Relaxed structures: ZrGe2 on InAlP2(001)

The contact is strained to fit the semiconductor's face, in one or more orientations, and the learned potential PET-MAD chose the terminations. DFT then relaxed each cell, with the semiconductor's middle held.

A periodic cell with two interfaces (Al16Ge30In16P38Zr20), relaxed in r2SCAN:
120
Lattice="8.0236 0 0 0 8.0236 0 2.396 3.1891 38.2691" pbc="T T T"
P 2.006 0 0
P 6.018 0 0
P 2.006 4.012 0
P 6.018 4.012 0
In 2.006 2.006 1.552
In 6.018 2.006 1.552
In 2.006 6.018 1.552
In 6.018 6.018 1.552
P 4.012 2.006 3.104
P 8.024 2.006 3.104
P 4.012 6.018 3.104
P 8.024 6.018 3.104
Al 4.012 4.012 4.398
Al 8.024 4.012 4.398
Al 4.012 8.024 4.398
Al 8.024 8.024 4.398
P 2.006 4.008 5.651
P 6.018 4.008 5.734
P 2.006 8.02 5.737
P 6.018 8.02 5.702
In 2.125 2.061 7.24
In 1.886 5.953 7.24
In 6.187 1.983 7.282
In 5.846 6.031 7.28
P 4.15 1.693 8.772
P 7.883 6.314 8.771
P 8.199 2.325 8.864
P 3.835 5.683 8.863
Al 3.398 7.749 10.02
Al 8.637 8.279 10.019
Al 4.109 3.582 10.156
Al 7.923 4.425 10.154
P 6.017 3.999 11.678
P 2.847 2.512 11.992
P 1.164 5.484 11.991
P 4.42 7.263 12.07
P 7.615 8.757 12.07
Zr 5.23 1.593 12.937
Zr 6.804 6.403 12.938
Zr 2.006 8.009 12.88
Zr 8.456 3.16 12.987
Zr 3.579 4.836 12.988
Ge 1.212 1.578 15.175
Ge 6.819 2.39 15.18
Ge 4.422 3.205 15.17
Ge 2.005 3.997 15.194
Ge 7.612 4.79 15.171
Ge 5.215 5.606 15.182
Ge 2.798 6.417 15.176
Ge 8.42 7.2 15.167
Ge 6.017 8.009 15.18
Ge 3.614 8.818 15.167
Zr 2.809 2.391 17.407
Zr 6.017 3.995 17.415
Zr 1.202 5.606 17.404
Zr 4.41 7.212 17.411
Zr 7.621 8.807 17.406
Ge 5.217 1.59 18.313
Ge 8.424 3.194 18.306
Ge 3.609 4.801 18.309
Ge 6.816 6.404 18.309
Ge 2.005 8.01 18.314
Ge 6.819 2.395 20.019
Ge 2.005 3.995 20.015
Ge 5.215 5.603 20.02
Ge 8.422 7.206 20.014
Ge 3.61 8.811 20.021
Zr 4.412 3.196 20.904
Zr 7.625 4.798 20.908
Zr 2.804 6.403 20.916
Zr 6.019 8.011 20.917
Zr 9.222 9.615 20.909
Ge 2.803 2.394 23.137
Ge 8.423 3.195 23.14
Ge 6.02 3.997 23.138
Ge 3.617 4.792 23.146
Ge 9.229 5.601 23.149
Ge 4.411 7.207 23.132
Ge 7.617 8.813 23.15
Ge 5.206 9.621 23.147
Ge 6.829 6.41 23.158
Ge 1.994 8.004 23.158
Zr 6.812 2.393 25.382
Zr 2.01 3.997 25.382
Zr 5.228 5.619 25.356
Zr 8.423 7.206 25.447
Zr 3.595 8.795 25.357
P 7.662 4.777 26.255
P 2.896 6.395 26.299
P 5.928 8.017 26.297
P 9.184 9.635 26.257
P 4.411 3.195 26.489
In 4.227 5.166 28.354
In 4.58 9.239 28.352
In 8.294 5.753 28.513
In 8.539 8.657 28.512
P 2.293 5.123 29.971
P 6.26 5.277 29.963
P 2.547 9.13 29.964
P 6.514 9.283 29.969
Al 2.392 3.124 31.259
Al 6.414 3.258 31.258
Al 2.44 7.146 31.279
Al 6.367 7.26 31.279
P 8.415 7.202 32.549
P 4.403 3.19 32.567
P 8.414 3.19 32.571
P 4.404 7.202 32.612
In 4.402 5.195 34.129
In 8.414 5.195 34.129
In 4.402 9.207 34.129
In 8.414 9.207 34.129
P 2.396 5.195 35.681
P 6.408 5.195 35.681
P 2.396 9.207 35.681
P 6.408 9.207 35.681
Al 2.396 3.189 36.975
Al 6.408 3.189 36.975
Al 2.396 7.201 36.975
Al 6.408 7.201 36.975

A periodic cell with two interfaces (Al16Ge24In16P37Zr18), relaxed in r2SCAN:
111
Lattice="8.0236 0 0 0 8.0236 0 0.0003 -1.3782 36.8723" pbc="T T T"
P 2.006 0 0
P 6.018 0 0
P 2.006 4.012 0
P 6.018 4.012 0
In 2.006 2.006 1.552
In 6.018 2.006 1.552
In 2.006 6.018 1.552
In 6.018 6.018 1.552
P 0 2.006 3.104
P 4.012 2.006 3.104
P 0 6.018 3.104
P 4.012 6.018 3.104
Al 0 0 4.398
Al 4.012 0 4.398
Al 0 4.012 4.398
Al 4.012 4.012 4.398
P 2.005 0.012 5.681
P 6.019 0.012 5.681
P 2.005 3.987 5.713
P 6.019 3.987 5.713
In 2.004 6.03 7.221
In 6.022 6.03 7.221
In 1.999 1.976 7.291
In 6.027 1.976 7.291
P 4.013 1.926 8.842
P 4.013 6.045 8.752
P 0.001 6.068 8.757
P 0.001 1.951 8.87
Al 0.002 4.046 10.007
Al 4.013 4.007 9.974
Al 4.013 -0.059 10.213
Al 0.002 -0.044 10.234
P 2.013 4.115 11.334
P 6.015 4.116 11.334
P 2.034 -0.122 11.668
P 5.993 -0.123 11.669
Zr 4.015 5.751 12.593
Zr 0.003 5.885 12.635
Zr 1.944 2.293 13.289
Zr 6.087 2.295 13.288
Ge 4.016 0.31 13.8
P 0.007 0.323 13.906
Ge 2.011 5.409 14.529
Ge 6.019 5.413 14.528
Ge 4.016 3.565 14.721
Ge 0.003 3.664 14.755
Ge 6.039 0.638 15.55
Ge 1.99 0.637 15.55
Zr 4.013 6.538 16.134
Zr 0.002 6.575 16.113
Zr 2.014 3.31 16.795
Zr 6.017 3.312 16.798
Ge 4.024 1.147 17.354
Ge 0.007 1.17 17.366
Ge 1.998 6.233 18.081
Ge 6.027 6.227 18.082
Ge 0.001 4.468 18.446
Ge 4.013 4.506 18.437
Ge 2.015 1.6 19.137
Ge 6.016 1.598 19.142
Zr 4.011 -0.562 19.646
Zr 8.018 -0.545 19.645
Zr 2.035 4.212 20.436
Zr 5.978 4.203 20.438
Ge 0.04 2.048 20.958
Ge 4.026 2.068 20.976
Ge 2.008 7.183 21.626
Ge 5.994 7.188 21.639
Ge 8.005 5.502 21.841
Ge 4.002 5.438 22.149
Ge 1.962 2.51 22.806
Ge 6.086 2.487 22.794
Zr 3.989 0.338 23.207
Zr 0.001 0.346 23.291
Zr 6.406 5.097 24.015
Zr 1.573 5.159 24.005
P 0.033 2.958 24.421
P 3.976 4.744 24.58
Ge 4.187 2.533 24.794
P 6.038 -0.354 25.09
P 1.974 -0.324 25.11
Zr 4.01 6.561 26.317
Zr 8.011 6.58 26.476
In 1.891 4.143 26.891
In 6.117 4.147 26.91
In 2.029 1.345 27.103
In 5.999 1.325 27.105
P 0.006 0.548 28.54
P 4.004 4.675 28.482
P 4.012 0.547 28.564
P 8.023 4.709 28.634
Al 4.011 2.641 29.824
Al 8.022 2.635 29.85
Al 4.017 6.593 29.89
Al 0.007 6.647 29.959
P 2.01 2.632 31.147
P 6.011 2.633 31.148
P 2.025 6.646 31.197
P 6.01 6.647 31.195
In 2.006 0.628 32.732
In 6.018 0.628 32.732
In 2.006 4.639 32.732
In 6.018 4.639 32.732
P 0 0.628 34.284
P 4.012 0.628 34.284
P 0 4.639 34.284
P 4.012 4.639 34.284
Al 0 2.634 35.578
Al 4.012 2.634 35.578
Al 0 6.645 35.578
Al 4.012 6.645 35.578
